Relaxed structures: CaNi3ZnAl

In CaNi3ZnAl, every Ni atom was replaced by Fe, Co, Pd or Pt. Each began in the structure of CaNi3ZnAl, and the atoms and the lattice relaxed within its symmetry.

CaNi3ZnAl (P2/m), relaxed in vdW-DF (SIESTA):
{"group": "P2/m", "cell": {"a": 5.058, "b": 4.031, "c": 5.243, "beta": 118.49}, "sites": [["Al", "1f", 0, 0.5, 0.5], ["Ca", "1a", 0, 0, 0], ["Ni", "1h", 0.5, 0.5, 0.5], ["Ni", "2m", 0.3235, 0, 0.6528], ["Zn", "1e", 0.5, 0.5, 0]]}

CaFe3ZnAl (P2/m), spin-polarized, relaxed in PBEsol (our DFT code):
{"group": "P2/m", "cell": {"a": 5.016, "b": 3.945, "c": 5.128, "beta": 116.96}, "sites": [["Al", "1f", 0, 0.5, 0.5], ["Ca", "1a", 0, 0, 0], ["Fe", "1h", 0.5, 0.5, 0.5], ["Fe", "2m", 0.3394, 0, 0.6391], ["Zn", "1e", 0.5, 0.5, 0]]}

CaFe3ZnAl (P2/m), spin-polarized, relaxed in r2SCAN+rVV10 (our DFT code):
{"group": "P2/m", "cell": {"a": 5.174, "b": 4.022, "c": 5.21, "beta": 117.56}, "sites": [["Al", "1f", 0, 0.5, 0.5], ["Ca", "1a", 0, 0, 0], ["Fe", "1h", 0.5, 0.5, 0.5], ["Fe", "2m", 0.3458, 0, 0.6536], ["Zn", "1e", 0.5, 0.5, 0]]}

CaCo3ZnAl (P2/m), spin-polarized, relaxed in PBEsol (our DFT code):
{"group": "P2/m", "cell": {"a": 4.934, "b": 3.925, "c": 5.074, "beta": 117.06}, "sites": [["Al", "1f", 0, 0.5, 0.5], ["Ca", "1a", 0, 0, 0], ["Co", "1h", 0.5, 0.5, 0.5], ["Co", "2m", 0.337, 0, 0.6366], ["Zn", "1e", 0.5, 0.5, 0]]}

CaCo3ZnAl (P2/m), spin-polarized, relaxed in r2SCAN+rVV10 (our DFT code):
{"group": "P2/m", "cell": {"a": 5.024, "b": 3.929, "c": 5.157, "beta": 117.56}, "sites": [["Al", "1f", 0, 0.5, 0.5], ["Ca", "1a", 0, 0, 0], ["Co", "1h", 0.5, 0.5, 0.5], ["Co", "2m", 0.3429, 0, 0.6416], ["Zn", "1e", 0.5, 0.5, 0]]}

CaPd3ZnAl (P2/m), relaxed in PBEsol (our DFT code):
{"group": "P2/m", "cell": {"a": 5.242, "b": 4.245, "c": 5.253, "beta": 118.16}, "sites": [["Al", "1h", 0.5, 0.5, 0.5], ["Ca", "1a", 0, 0, 0], ["Pd", "1e", 0.5, 0.5, 0], ["Pd", "2m", 0.3173, 0, 0.6298], ["Zn", "1f", 0, 0.5, 0.5]]}

CaPd3ZnAl (P2/m), relaxed in r2SCAN+rVV10 (our DFT code):
{"group": "P2/m", "cell": {"a": 5.249, "b": 4.25, "c": 5.276, "beta": 118.14}, "sites": [["Al", "1h", 0.5, 0.5, 0.5], ["Ca", "1a", 0, 0, 0], ["Pd", "1e", 0.5, 0.5, 0], ["Pd", "2m", 0.3164, 0, 0.6278], ["Zn", "1f", 0, 0.5, 0.5]]}

CaPt3ZnAl (P2/m), relaxed in PBEsol (our DFT code):
{"group": "P2/m", "cell": {"a": 5.26, "b": 4.234, "c": 5.268, "beta": 117.91}, "sites": [["Al", "1h", 0.5, 0.5, 0.5], ["Ca", "1a", 0, 0, 0], ["Pt", "1e", 0.5, 0.5, 0], ["Pt", "2m", 0.3143, 0, 0.628], ["Zn", "1f", 0, 0.5, 0.5]]}

CaPt3ZnAl (P2/m), relaxed in r2SCAN+rVV10 (our DFT code):
{"group": "P2/m", "cell": {"a": 5.269, "b": 4.228, "c": 5.285, "beta": 117.8}, "sites": [["Al", "1h", 0.5, 0.5, 0.5], ["Ca", "1a", 0, 0, 0], ["Pt", "1e", 0.5, 0.5, 0], ["Pt", "2m", 0.3127, 0, 0.6246], ["Zn", "1f", 0, 0.5, 0.5]]}

CaPt3ZnAl (P2/m), relaxed in HSE06 (our DFT code):
{"group": "P2/m", "cell": {"a": 5.315, "b": 4.236, "c": 5.321, "beta": 117.59}, "sites": [["Al", "1h", 0.5, 0.5, 0.5], ["Ca", "1a", 0, 0, 0], ["Pt", "1f", 0, 0.5, 0.5], ["Pt", "2m", 0.3757, 0, 0.6852], ["Zn", "1e", 0.5, 0.5, 0]]}

CaPt3ZnAl (P2/m), relaxed in vdW-DF (SIESTA):
{"group": "P2/m", "cell": {"a": 5.394, "b": 4.344, "c": 5.395, "beta": 117.42}, "sites": [["Al", "1h", 0.5, 0.5, 0.5], ["Ca", "1a", 0, 0, 0], ["Pt", "1e", 0.5, 0.5, 0], ["Pt", "2m", 0.3142, 0, 0.6252], ["Zn", "1f", 0, 0.5, 0.5]]}

CaPd3ZnAl (P2/m), held on the lattice of CaNi3ZnAl, relaxed in r2SCAN (our DFT code):
{"group": "P2/m", "cell": {"a": 4.957, "b": 3.952, "c": 5.111, "beta": 117.95}, "sites": [["Al", "1f", 0, 0.5, 0.5], ["Ca", "1a", 0, 0, 0], ["Pd", "1h", 0.5, 0.5, 0.5], ["Pd", "2m", 0.3103, 0, 0.6863], ["Zn", "1e", 0.5, 0.5, 0]]}

CaPd3ZnAl (P2/m), held on the lattice of CaNi3ZnAl, relaxed in PBEsol (our DFT code):
{"group": "P2/m", "cell": {"a": 4.931, "b": 3.943, "c": 5.07, "beta": 117.81}, "sites": [["Al", "1f", 0, 0.5, 0.5], ["Ca", "1a", 0, 0, 0], ["Pd", "1h", 0.5, 0.5, 0.5], ["Pd", "2m", 0.3114, 0, 0.6855], ["Zn", "1e", 0.5, 0.5, 0]]}

CaPd3ZnAl (P2/m), held on the lattice of CaNi3ZnAl, relaxed in r2SCAN+rVV10 (our DFT code):
{"group": "P2/m", "cell": {"a": 4.94, "b": 3.943, "c": 5.086, "beta": 117.94}, "sites": [["Al", "1f", 0, 0.5, 0.5], ["Ca", "1a", 0, 0, 0], ["Pd", "1h", 0.5, 0.5, 0.5], ["Pd", "2m", 0.3107, 0, 0.6861], ["Zn", "1e", 0.5, 0.5, 0]]}
